Relaxed structures from a DFT study of a vacancy of O at the 180° domain wall on (010) in polar orthorhombic (Pca21) HfO2

They can include metastable forms and reference structures, such as a clean host or a free molecule. Learned potentials proposed many of the starting structures, and made any amorphous part.

The defect with the wall at one place (Hf72O143), relaxed in r2SCAN+rVV10:
215
Lattice="5.0433 5.2312 0 -5.0433 5.2312 0 -0.0006 0.0002 45.3435" pbc="T T T"
Hf 0.075 2.528 1.208
Hf -2.446 5.323 1.208
Hf 2.597 5.323 1.208
Hf 0.076 7.759 1.208
O 1.797 1.89 2.231
O -0.724 5.96 2.231
O 4.319 5.96 2.231
O 1.797 7.121 2.231
O -0.797 3.377 2.821
O -3.319 4.473 2.82
O 1.724 4.473 2.82
O -0.797 8.608 2.82
Hf -2.525 2.767 3.877
Hf 2.518 2.768 3.877
Hf -0.003 5.082 3.877
Hf -0.004 10.314 3.877
O -1.249 1.418 4.867
O -3.771 6.432 4.867
O 1.272 6.432 4.867
O -1.249 6.649 4.867
O 1.272 3.824 5.237
O -1.25 4.026 5.237
O 3.794 4.026 5.237
O 1.272 9.055 5.237
Hf 0.01 2.455 6.227
Hf -2.512 5.394 6.227
Hf 2.531 5.394 6.227
Hf 0.01 7.686 6.227
O 1.821 1.918 7.218
O -0.7 5.931 7.218
O 4.343 5.931 7.218
O 1.821 7.15 7.218
O -0.7 3.315 7.917
O -3.222 4.534 7.917
O 1.821 4.534 7.917
O -0.7 8.546 7.917
Hf -2.513 2.779 8.908
Hf 2.53 2.778 8.908
Hf 0.009 5.071 8.908
Hf 0.009 10.302 8.908
O -1.251 1.409 9.899
O -3.773 6.439 9.899
O 1.27 6.439 9.899
O -1.251 6.641 9.899
O 1.271 3.815 10.268
O -1.251 4.033 10.268
O 3.793 4.033 10.268
O 1.271 9.046 10.268
Hf -0.006 2.466 11.258
Hf -2.527 5.382 11.258
Hf 2.516 5.382 11.258
Hf -0.005 7.697 11.258
O 1.721 1.856 12.315
O -0.8 5.992 12.315
O 4.243 5.992 12.315
O 1.721 7.087 12.315
O -0.728 3.343 12.904
O -3.249 4.505 12.904
O 1.794 4.505 12.904
O -0.728 8.575 12.904
Hf -2.45 2.706 13.926
Hf 2.594 2.706 13.926
Hf 0.072 5.141 13.926
Hf 0.072 10.373 13.926
O -1.267 1.467 15.144
O 1.256 3.682 15.143
O -1.266 4.165 15.143
O 3.778 4.165 15.143
O -3.789 6.38 15.144
O 1.255 6.38 15.144
O -1.267 6.698 15.144
O 1.256 8.914 15.143
Hf -0.082 2.706 16.36
Hf -2.604 5.141 16.36
Hf 2.439 5.141 16.36
Hf -0.083 7.937 16.36
O -1.806 3.341 17.381
O -4.328 4.505 17.381
O 0.715 4.505 17.381
O -1.807 8.572 17.38
O 0.788 1.856 17.973
O -1.734 5.99 17.974
O 3.309 5.99 17.973
O 0.787 7.087 17.973
Hf -0.005 0.15 19.029
Hf -0.005 5.382 19.029
Hf -2.526 7.695 19.029
Hf 2.516 7.695 19.028
O 1.24 3.816 20.016
O -1.282 4.03 20.017
O 3.762 4.03 20.015
O 1.24 9.046 20.017
O -1.281 1.406 20.389
O -3.803 6.441 20.389
O 1.24 6.44 20.389
O -1.281 6.636 20.39
Hf -0.02 2.779 21.376
Hf -2.543 5.067 21.377
Hf 2.502 5.067 21.376
Hf -0.02 8.008 21.379
O -1.841 3.308 22.365
O -4.367 4.539 22.36
O 0.68 4.538 22.362
O -1.844 8.537 22.358
O 0.686 1.921 23.072
O -1.842 5.923 23.075
O 3.209 5.926 23.071
O 0.685 7.153 23.075
Hf -0.013 0.171 24.057
Hf -0.018 5.392 24.061
Hf -2.536 7.682 24.058
Hf 2.51 7.68 24.064
O 1.241 3.831 25.031
O -1.274 4.011 25.037
O 3.768 4.009 25.015
O 1.247 9.072 25.027
O -1.279 1.388 25.43
O 1.241 6.444 25.429
O -3.808 6.467 25.441
O -1.278 6.628 25.426
Hf -0.009 2.766 26.416
Hf -2.542 5.081 26.406
Hf 2.509 5.052 26.384
Hf -0.009 8.012 26.387
O -1.845 3.304 27.365
O 0.693 4.488 27.399
O -4.377 4.569 27.366
O -1.842 8.524 27.356
O -1.825 5.92 28.101
O 3.201 5.905 28.091
O 0.696 7.15 28.08
Hf -0.015 0.174 29.061
Hf 0.008 5.406 29.084
Hf -2.52 7.675 29.064
Hf 2.546 7.674 29.073
O 1.261 3.839 30.032
O -1.261 4.014 30.038
O 3.782 4.01 30.035
O 1.266 9.066 30.027
O -3.785 6.46 30.369
O 1.264 6.457 30.439
O -1.261 6.62 30.449
O -1.264 1.382 30.456
Hf -0.003 2.792 31.39
Hf -2.528 5.067 31.394
Hf 2.524 5.058 31.407
Hf 0.005 8.02 31.395
O -1.833 3.311 32.379
O 0.689 4.544 32.382
O -4.357 4.554 32.372
O -1.826 8.538 32.386
O 0.698 1.923 33.083
O -1.837 5.919 33.105
O 3.207 5.922 33.11
O 0.688 7.164 33.104
Hf -0.003 0.172 34.082
Hf -0.003 5.405 34.082
Hf -2.523 7.678 34.082
Hf 2.519 7.682 34.083
O 1.256 3.841 35.048
O 1.256 9.075 35.048
O -1.264 4.011 35.051
O 3.78 4.011 35.052
O -3.788 6.458 35.448
O -1.263 1.397 35.452
O 1.257 6.458 35.453
O -1.265 6.627 35.454
Hf -0.002 2.788 36.419
Hf -2.524 5.067 36.418
Hf 2.52 5.066 36.417
Hf -0.002 8.019 36.418
O -1.827 3.313 37.406
O -4.348 4.542 37.406
O 0.696 4.542 37.406
O -1.826 8.544 37.407
O 0.688 1.927 38.117
O -1.834 5.926 38.118
O 3.21 5.927 38.117
O 0.687 7.159 38.119
Hf -0.012 0.167 39.101
Hf -0.012 5.398 39.101
Hf -2.533 7.686 39.101
Hf 2.509 7.686 39.101
O 1.249 3.828 40.09
O -1.273 4.025 40.09
O 3.77 4.025 40.09
O 1.249 9.059 40.09
O -1.274 1.418 40.462
O -3.796 6.435 40.463
O 1.248 6.435 40.463
O -1.274 6.649 40.463
Hf 0.002 2.77 41.45
Hf -2.52 5.083 41.45
Hf 2.524 5.083 41.45
Hf 0.002 8.001 41.45
O -1.727 3.378 42.507
O -4.248 4.474 42.507
O 0.795 4.474 42.507
O -1.727 8.609 42.507
O 0.72 1.892 43.098
O -1.802 5.96 43.098
O 3.242 5.96 43.098
O 0.72 7.123 43.098
Hf -0.078 0.093 44.118
Hf -0.078 5.324 44.119
Hf -2.6 7.759 44.118
Hf 2.443 7.759 44.118
O -1.263 1.551 45.336
O 1.261 3.767 45.336
O -1.261 4.085 45.336
O 3.782 4.085 45.336
O -3.784 6.3 45.336
O 1.259 6.3 45.336
O -1.263 6.783 45.336
O 1.261 8.998 45.336

The defect with the wall at one place (Hf72O143), relaxed in r2SCAN+rVV10:
215
Lattice="5.0433 5.2312 0 -5.0433 5.2312 0 -0.0006 0.0002 45.3435" pbc="T T T"
O -1.307 1.551 0.008
O 1.212 3.766 0.008
O -1.309 4.085 0.009
O 3.734 4.085 0.009
O -3.829 6.3 0.009
O 1.214 6.3 0.009
O -1.307 6.782 0.009
O 1.213 8.998 0.008
Hf 0.029 2.528 1.226
Hf -2.492 5.324 1.227
Hf 2.552 5.325 1.227
Hf 0.029 7.759 1.227
O 1.752 1.893 2.247
O -0.769 5.961 2.248
O 4.275 5.96 2.247
O 1.754 7.125 2.246
O -0.844 3.379 2.837
O -3.366 4.475 2.839
O 1.678 4.476 2.839
O -0.843 8.61 2.838
Hf -2.573 2.77 3.895
Hf 2.47 2.771 3.895
Hf -0.051 5.083 3.896
Hf -0.051 10.315 3.896
O -1.296 1.418 4.88
O -3.817 6.436 4.886
O 1.225 6.436 4.88
O -1.298 6.65 4.882
O 1.224 3.827 5.257
O -1.299 4.025 5.253
O 3.745 4.025 5.253
O 1.224 9.061 5.257
Hf -0.038 2.453 6.244
Hf -2.558 5.398 6.244
Hf 2.486 5.399 6.244
Hf -0.037 7.688 6.243
O 1.774 1.919 7.246
O -0.735 5.926 7.219
O 4.309 5.922 7.224
O 1.784 7.16 7.225
O -0.752 3.312 7.932
O -3.264 4.548 7.946
O 1.777 4.537 7.936
O -0.745 8.547 7.938
Hf -2.575 2.787 8.928
Hf 2.477 2.789 8.934
Hf -0.05 5.059 8.917
Hf -0.042 10.299 8.931
O -1.307 1.39 9.876
O 1.211 6.453 9.887
O -1.304 6.615 9.869
O -3.827 6.457 9.956
O 1.214 3.836 10.291
O -1.307 4.011 10.287
O 3.736 4.014 10.285
O 1.208 9.064 10.296
Hf 2.467 5.405 11.242
Hf -0.048 2.443 11.261
Hf -2.553 5.404 11.264
Hf -0.071 7.674 11.252
O -0.726 5.904 12.234
O 4.301 5.918 12.223
O 1.779 7.15 12.244
O 1.782 4.487 12.926
O -0.728 3.293 12.967
O -3.235 4.569 12.958
O -0.724 8.535 12.96
Hf -2.559 2.781 13.937
Hf 2.483 2.766 13.909
Hf -0.035 5.051 13.94
Hf -0.027 10.311 13.919
O -1.29 1.395 14.896
O 1.234 6.444 14.894
O -3.804 6.468 14.881
O -1.289 6.618 14.893
O 1.233 3.832 15.294
O -1.293 4.006 15.31
O 3.748 4.008 15.288
O 1.227 9.073 15.298
Hf -0.031 2.449 16.267
Hf -2.554 5.403 16.266
Hf 2.494 5.393 16.263
Hf -0.035 7.678 16.26
O 1.798 1.926 17.245
O -0.725 5.92 17.246
O 4.325 5.917 17.242
O 1.798 7.158 17.242
O -0.722 3.301 17.97
O -3.244 4.542 17.968
O 1.797 4.541 17.967
O -0.726 8.535 17.963
Hf -2.556 2.783 18.947
Hf 2.488 2.784 18.95
Hf -0.034 5.061 18.949
Hf -0.033 10.291 18.949
O -1.293 1.39 19.914
O -3.815 6.454 19.915
O 1.228 6.453 19.915
O -1.293 6.623 19.915
O 1.228 3.837 20.318
O -1.294 4.007 20.318
O 3.75 4.007 20.316
O 1.227 9.068 20.316
Hf -0.036 2.446 21.284
Hf -2.557 5.398 21.285
Hf 2.486 5.398 21.284
Hf -0.035 7.677 21.285
O 1.788 1.921 22.271
O -0.733 5.923 22.271
O 4.31 5.923 22.271
O 1.789 7.152 22.271
O -0.727 3.306 22.983
O -3.25 4.538 22.983
O 1.794 4.539 22.983
O -0.728 8.538 22.983
Hf -2.55 2.778 23.968
Hf 2.493 2.778 23.968
Hf -0.028 5.066 23.968
Hf -0.028 10.298 23.968
O -1.289 1.405 24.955
O -3.811 6.44 24.955
O 1.233 6.44 24.955
O -1.289 6.636 24.955
O 1.233 3.816 25.328
O -1.289 4.03 25.328
O 3.754 4.03 25.328
O 1.233 9.047 25.328
Hf -0.043 2.464 26.316
Hf -2.565 5.381 26.316
Hf 2.478 5.381 26.316
Hf -0.044 7.695 26.316
O 1.686 1.856 27.371
O -0.835 5.989 27.371
O 4.208 5.989 27.371
O 1.686 7.088 27.371
O -0.763 3.341 27.964
O -3.285 4.505 27.964
O 1.758 4.505 27.964
O -0.764 8.572 27.964
Hf -2.488 2.706 28.985
Hf 2.555 2.706 28.985
Hf 0.034 5.14 28.985
Hf 0.034 10.372 28.985
O -1.303 1.467 30.2
O 1.217 3.682 30.202
O -1.305 4.165 30.201
O 3.739 4.165 30.201
O -3.824 6.38 30.201
O 1.219 6.38 30.2
O -1.303 6.698 30.2
O 1.217 8.913 30.202
Hf -0.121 2.706 31.419
Hf -2.643 5.141 31.419
Hf 2.401 5.141 31.419
Hf -0.121 7.937 31.419
O -1.843 3.343 32.44
O 3.2 3.343 32.44
O 0.678 4.505 32.44
O 0.678 9.736 32.44
O 0.751 1.856 33.029
O -1.77 5.992 33.03
O 3.273 5.992 33.03
O 0.751 7.087 33.03
Hf -0.043 0.151 34.087
Hf -0.043 5.382 34.087
Hf -2.565 7.697 34.087
Hf 2.478 7.697 34.087
O 1.202 3.815 35.077
O -1.32 4.033 35.076
O 3.723 4.033 35.076
O 1.201 9.046 35.076
O -1.319 1.409 35.446
O -3.841 6.439 35.446
O 1.203 6.439 35.446
O -1.319 6.64 35.446
Hf -0.058 2.778 36.437
Hf -2.579 5.07 36.437
Hf 2.464 5.07 36.437
Hf -0.058 8.009 36.437
O -1.871 3.315 37.427
O 3.173 3.315 37.428
O 0.651 4.534 37.427
O 0.651 9.765 37.428
O 0.651 1.918 38.126
O -1.871 5.931 38.126
O 3.173 5.931 38.126
O 0.651 7.149 38.126
Hf -0.058 0.163 39.118
Hf -0.058 5.394 39.118
Hf -2.58 7.686 39.118
Hf 2.463 7.687 39.118
O 1.2 3.824 40.108
O -1.321 4.026 40.107
O 3.722 4.025 40.108
O 1.2 9.055 40.108
O -1.321 1.418 40.477
O -3.843 6.432 40.477
O 1.2 6.432 40.477
O -1.321 6.649 40.477
Hf -0.046 2.767 41.468
Hf -2.567 5.082 41.468
Hf 2.476 5.082 41.468
Hf -0.045 7.999 41.468
O -1.773 3.377 42.524
O -4.295 4.473 42.524
O 0.749 4.473 42.524
O -1.773 8.609 42.525
O 0.676 1.89 43.114
O -1.846 5.96 43.114
O 3.197 5.96 43.114
O 0.676 7.121 43.113
Hf 2.397 2.528 44.136
Hf -0.124 5.323 44.137
Hf 4.919 5.323 44.136
Hf 2.397 7.759 44.136

The defect with the wall at one place (Hf72O143), relaxed in r2SCAN+rVV10:
215
Lattice="5.0433 5.2312 0 -5.0433 5.2312 0 -0.0006 0.0002 45.3435" pbc="T T T"
Hf 0.074 2.526 1.211
Hf -2.447 5.321 1.211
Hf 2.596 5.321 1.211
Hf 0.075 7.757 1.211
O 1.796 1.888 2.233
O -0.725 5.958 2.233
O 4.318 5.958 2.233
O 1.796 7.119 2.233
O -0.798 3.375 2.823
O -3.32 4.471 2.823
O 1.724 4.471 2.823
O -0.798 8.606 2.823
Hf -2.526 2.766 3.88
Hf 2.517 2.766 3.879
Hf -0.004 5.08 3.879
Hf -0.004 10.312 3.879
O -1.25 1.416 4.87
O -3.772 6.43 4.87
O 1.272 6.43 4.87
O -1.25 6.647 4.87
O 1.271 3.822 5.24
O -1.25 4.024 5.239
O 3.793 4.024 5.239
O 1.271 9.053 5.239
Hf 0.009 2.453 6.229
Hf -2.513 5.392 6.229
Hf 2.53 5.392 6.229
Hf 0.009 7.684 6.229
O 1.821 1.916 7.221
O -0.701 5.929 7.221
O 4.343 5.929 7.221
O 1.821 7.147 7.221
O -0.701 3.313 7.919
O -3.222 4.532 7.92
O 1.821 4.532 7.919
O -0.701 8.544 7.919
Hf -2.513 2.776 8.91
Hf 2.53 2.776 8.91
Hf 0.008 5.068 8.91
Hf 0.009 10.3 8.91
O -1.252 1.407 9.901
O -3.773 6.437 9.901
O 1.27 6.437 9.901
O -1.252 6.638 9.901
O 1.271 3.813 10.271
O -1.25 4.031 10.271
O 3.793 4.031 10.271
O 1.271 9.045 10.271
Hf -0.006 2.464 11.26
Hf -2.527 5.38 11.26
Hf 2.516 5.38 11.26
Hf -0.006 7.695 11.26
O 1.721 1.854 12.318
O -0.8 5.99 12.318
O 4.243 5.99 12.318
O 1.721 7.085 12.317
O -0.728 3.341 12.907
O -3.249 4.503 12.907
O 1.794 4.503 12.907
O -0.727 8.572 12.907
Hf -2.45 2.704 13.928
Hf 2.594 2.704 13.929
Hf 0.071 5.139 13.929
Hf 0.072 10.37 13.928
O -1.267 1.466 15.146
O 1.255 3.68 15.145
O -1.266 4.162 15.147
O 3.778 4.163 15.145
O -3.789 6.378 15.146
O 1.254 6.378 15.146
O -1.267 6.696 15.146
O 1.256 8.911 15.146
Hf -0.083 2.704 16.361
Hf -2.605 5.139 16.362
Hf 2.44 5.139 16.361
Hf -0.081 7.934 16.364
O -1.803 3.342 17.389
O -4.329 4.503 17.383
O 0.718 4.501 17.385
O -1.807 8.571 17.38
O 0.789 1.853 17.974
O -1.737 5.989 17.975
O 3.311 5.991 17.973
O 0.788 7.086 17.977
Hf -0.006 0.152 19.028
Hf -0.012 5.372 19.031
Hf -2.529 7.698 19.027
Hf 2.518 7.697 19.035
O 1.234 3.805 20.025
O -1.281 4.032 20.029
O 3.76 4.03 20.007
O 1.24 9.047 20.019
O -1.285 1.401 20.393
O -3.814 6.449 20.402
O 1.234 6.427 20.391
O -1.284 6.641 20.388
Hf -0.013 2.755 21.401
Hf -2.549 5.084 21.39
Hf 2.501 5.056 21.368
Hf -0.017 8.004 21.371
O -1.835 8.528 22.345
O -1.838 3.307 22.353
O 0.697 4.48 22.388
O -4.372 4.563 22.354
O -1.815 5.925 23.075
O 3.214 5.911 23.064
O 0.707 7.141 23.054
Hf -0.014 0.17 24.043
Hf -2.522 7.674 24.043
Hf 0.008 5.402 24.065
Hf 2.545 7.674 24.055
O 1.26 3.834 25.017
O -1.262 4.014 25.022
O 3.78 4.011 25.02
O 1.265 9.062 25.012
O -1.266 1.382 25.437
O -3.786 6.456 25.351
O 1.263 6.453 25.42
O -1.263 6.62 25.43
Hf -0.005 2.789 26.373
Hf -2.529 5.065 26.377
Hf 2.523 5.057 26.39
Hf 0.003 8.018 26.378
O -1.834 3.309 27.363
O 0.688 4.542 27.364
O -4.358 4.552 27.355
O -1.827 8.536 27.369
O 0.698 1.921 28.066
O -1.836 5.918 28.087
O 3.207 5.92 28.093
O 0.688 7.162 28.086
Hf -0.002 0.171 29.065
Hf -0.003 5.404 29.065
Hf -2.522 7.676 29.065
Hf 2.52 7.68 29.066
O 1.257 3.841 30.029
O -1.264 4.009 30.032
O 3.78 4.008 30.032
O 1.257 9.075 30.029
O -1.263 1.394 30.436
O -3.788 6.458 30.432
O 1.257 6.459 30.437
O -1.265 6.624 30.437
Hf -0.002 2.788 31.4
Hf -2.525 5.064 31.4
Hf 2.519 5.063 31.399
Hf -0.002 8.019 31.4
O -1.836 3.306 32.381
O -4.357 4.546 32.381
O 0.687 4.546 32.381
O -1.836 8.536 32.382
O 0.686 1.929 33.104
O -1.837 5.92 33.105
O 3.207 5.921 33.104
O 0.684 7.162 33.106
Hf -0.004 0.171 34.085
Hf -0.004 5.403 34.085
Hf -2.526 7.679 34.085
Hf 2.517 7.679 34.085
O 1.255 3.841 35.052
O -1.266 4.009 35.052
O 3.777 4.009 35.052
O 1.255 9.073 35.052
O -1.267 1.394 35.454
O -3.788 6.456 35.455
O 1.255 6.456 35.455
O -1.267 6.625 35.455
Hf -0.004 2.785 36.42
Hf -2.525 5.064 36.42
Hf 2.518 5.064 36.42
Hf -0.004 8.017 36.42
O -1.828 3.31 37.408
O -4.35 4.539 37.408
O 0.693 4.539 37.408
O -1.828 8.542 37.408
O 0.686 1.925 38.12
O -1.836 5.924 38.12
O 3.208 5.924 38.12
O 0.686 7.157 38.12
Hf -0.014 0.165 39.104
Hf -0.014 5.396 39.104
Hf -2.535 7.684 39.103
Hf 2.508 7.684 39.103
O 1.247 3.826 40.092
O -1.274 4.023 40.092
O 3.769 4.023 40.092
O 1.247 9.058 40.092
O -1.276 1.416 40.465
O -3.797 6.433 40.465
O 1.246 6.433 40.465
O -1.276 6.647 40.465
Hf 0.001 2.768 41.452
Hf -2.521 5.081 41.452
Hf 2.522 5.081 41.452
Hf 0.001 7.999 41.452
O -1.728 3.376 42.509
O -4.249 4.473 42.509
O 0.794 4.472 42.509
O -1.728 8.607 42.509
O 0.719 1.89 43.1
O -1.803 5.958 43.1
O 3.241 5.958 43.1
O 0.719 7.122 43.1
Hf -0.08 0.091 44.121
Hf -0.079 5.322 44.121
Hf -2.601 7.757 44.121
Hf 2.442 7.757 44.121
O -1.264 1.549 45.338
O 1.259 3.765 45.338
O -1.263 4.083 45.338
O 3.781 4.083 45.338
O -3.786 6.298 45.338
O 1.258 6.298 45.338
O -1.264 6.781 45.338
O 1.259 8.996 45.339

The defect with the wall at one place (Hf72O143), relaxed in r2SCAN+rVV10:
215
Lattice="5.0433 5.2312 0 -5.0433 5.2312 0 -0.0006 0.0002 45.3435" pbc="T T T"
Hf 0.074 2.526 1.211
Hf -2.448 5.322 1.211
Hf 2.596 5.322 1.211
Hf 0.074 7.757 1.211
O 1.797 1.891 2.232
O -0.725 5.958 2.233
O 4.319 5.958 2.233
O 1.797 7.122 2.232
O -0.798 3.376 2.824
O -3.32 4.473 2.824
O 1.724 4.473 2.824
O -0.798 8.607 2.824
Hf -2.527 2.768 3.88
Hf 2.517 2.768 3.88
Hf -0.005 5.081 3.88
Hf -0.005 10.312 3.88
O -1.25 1.416 4.868
O -3.772 6.433 4.868
O 1.271 6.433 4.868
O -1.25 6.647 4.868
O 1.271 3.826 5.241
O -1.251 4.023 5.241
O 3.792 4.023 5.241
O 1.271 9.057 5.241
Hf 0.01 2.453 6.229
Hf -2.512 5.396 6.229
Hf 2.531 5.396 6.229
Hf 0.01 7.684 6.229
O 1.831 1.924 7.213
O -0.691 5.925 7.213
O 4.352 5.925 7.213
O 1.831 7.156 7.213
O -0.697 3.311 7.924
O -3.218 4.539 7.924
O 1.825 4.539 7.924
O -0.697 8.542 7.924
Hf -2.52 2.785 8.912
Hf 2.523 2.785 8.912
Hf 0.002 5.065 8.912
Hf 0.002 10.296 8.912
O -1.257 1.395 9.881
O -3.779 6.454 9.88
O 1.265 6.454 9.88
O -1.257 6.627 9.88
O 1.265 3.839 10.28
O -1.257 4.011 10.28
O 3.786 4.011 10.28
O 1.265 9.07 10.28
Hf 0.002 2.449 11.249
Hf -2.52 5.401 11.248
Hf 2.523 5.4 11.248
Hf 0.001 7.681 11.248
O 1.825 1.924 12.236
O -0.697 5.926 12.236
O 4.346 5.926 12.236
O 1.824 7.154 12.236
O -0.691 3.309 12.947
O -3.213 4.54 12.947
O 1.831 4.541 12.948
O -0.691 8.54 12.947
Hf -2.513 2.781 13.931
Hf 2.531 2.781 13.932
Hf 0.009 5.07 13.931
Hf 0.008 10.299 13.932
O -1.253 1.407 14.918
O -3.774 6.443 14.918
O 1.27 6.442 14.921
O -1.251 6.639 14.92
O 1.27 3.819 15.294
O -1.251 4.032 15.291
O 3.792 4.032 15.293
O 1.271 9.049 15.293
Hf -0.007 2.465 16.274
Hf -2.527 5.385 16.279
Hf 2.514 5.385 16.282
Hf -0.003 7.696 16.282
O 1.721 1.858 17.334
O -0.798 5.991 17.335
O 4.245 5.992 17.332
O 1.727 7.091 17.339
O -0.724 3.344 17.924
O -3.247 4.511 17.928
O 1.797 4.506 17.933
O -0.727 8.575 17.927
Hf 2.588 2.712 18.945
Hf 0.069 10.369 18.942
Hf -2.437 2.713 18.953
Hf 0.065 5.132 18.951
O -1.267 1.47 20.161
O 1.248 3.668 20.175
O -1.262 4.169 20.171
O 3.775 4.167 20.163
O -3.801 6.38 20.167
O 1.246 6.366 20.172
O -1.272 6.706 20.159
O 1.258 8.91 20.166
Hf -0.06 2.663 21.412
Hf 2.438 5.135 21.378
Hf -2.611 5.161 21.387
Hf -0.074 7.922 21.366
O -1.769 3.349 22.407
O 0.763 4.42 22.449
O -4.31 4.521 22.403
O -1.774 8.577 22.4
O 3.382 6.016 22.94
O 0.842 7.046 22.947
O -1.7 6.001 22.98
Hf -0.001 0.144 24.034
Hf 0.006 5.376 24.05
Hf -2.542 7.683 24.009
Hf 2.544 7.692 24.039
O 1.246 3.8 25.037
O -1.275 4.037 25.032
O 3.765 4.042 25.031
O 1.252 9.027 25.023
O -3.795 6.43 25.339
O -1.282 1.401 25.405
O 1.247 6.429 25.389
O -1.281 6.639 25.395
Hf -0.02 2.778 26.381
Hf -2.54 5.07 26.381
Hf 2.508 5.06 26.389
Hf -0.019 8.008 26.377
O -1.834 3.312 27.369
O -4.358 4.543 27.36
O 0.685 4.534 27.371
O -1.829 8.541 27.376
O 0.705 1.912 28.061
O -1.828 5.924 28.077
O 3.216 5.926 28.081
O 0.695 7.152 28.074
Hf -0.006 0.166 29.063
Hf -0.007 5.4 29.064
Hf -2.526 7.677 29.066
Hf 2.514 7.679 29.064
O 1.251 3.836 30.031
O -1.27 4.009 30.033
O 3.774 4.009 30.035
O 1.251 9.069 30.03
O -1.269 1.393 30.433
O -3.793 6.454 30.43
O 1.252 6.455 30.434
O -1.27 6.624 30.435
Hf -0.009 2.785 31.4
Hf -2.53 5.062 31.4
Hf 2.514 5.062 31.4
Hf -0.008 8.017 31.401
O -1.84 3.304 32.382
O -4.361 4.543 32.382
O 0.682 4.543 32.382
O -1.839 8.535 32.383
O 0.683 1.927 33.104
O -1.839 5.919 33.104
O 3.204 5.92 33.104
O 0.682 7.159 33.105
Hf -0.008 0.169 34.086
Hf -0.008 5.401 34.086
Hf -2.53 7.677 34.086
Hf 2.513 7.678 34.086
O 1.251 3.839 35.052
O -1.27 4.008 35.052
O 3.773 4.008 35.053
O 1.251 9.07 35.052
O -1.271 1.393 35.455
O -3.792 6.454 35.455
O 1.251 6.454 35.455
O -1.271 6.624 35.455
Hf -0.007 2.784 36.421
Hf -2.529 5.063 36.421
Hf 2.514 5.063 36.421
Hf -0.007 8.015 36.421
O -1.831 3.309 37.409
O -4.353 4.538 37.409
O 0.69 4.538 37.409
O -1.831 8.54 37.409
O 0.683 1.924 38.12
O -1.838 5.923 38.121
O 3.205 5.923 38.12
O 0.683 7.155 38.121
Hf -0.016 0.164 39.104
Hf -0.016 5.395 39.104
Hf -2.538 7.683 39.104
Hf 2.505 7.683 39.104
O 1.244 3.825 40.092
O -1.277 4.022 40.092
O 3.766 4.022 40.092
O 1.245 9.056 40.092
O -1.278 1.415 40.465
O -3.799 6.432 40.465
O 1.244 6.432 40.465
O -1.278 6.646 40.465
Hf -0.001 2.767 41.453
Hf -2.523 5.08 41.453
Hf 2.52 5.08 41.453
Hf -0.001 7.998 41.453
O -1.73 3.375 42.509
O -4.252 4.472 42.509
O 0.792 4.472 42.509
O -1.73 8.607 42.509
O 0.718 1.89 43.1
O -1.804 5.957 43.101
O 3.239 5.958 43.101
O 0.718 7.121 43.101
Hf -0.081 0.091 44.121
Hf -0.081 5.322 44.121
Hf -2.602 7.757 44.121
Hf 2.441 7.757 44.121
O -1.265 1.55 45.338
O 1.258 3.765 45.338
O -1.264 4.083 45.339
O 3.779 4.083 45.339
O -3.786 6.298 45.338
O 1.257 6.298 45.338
O -1.265 6.781 45.338
O 1.258 8.996 45.338
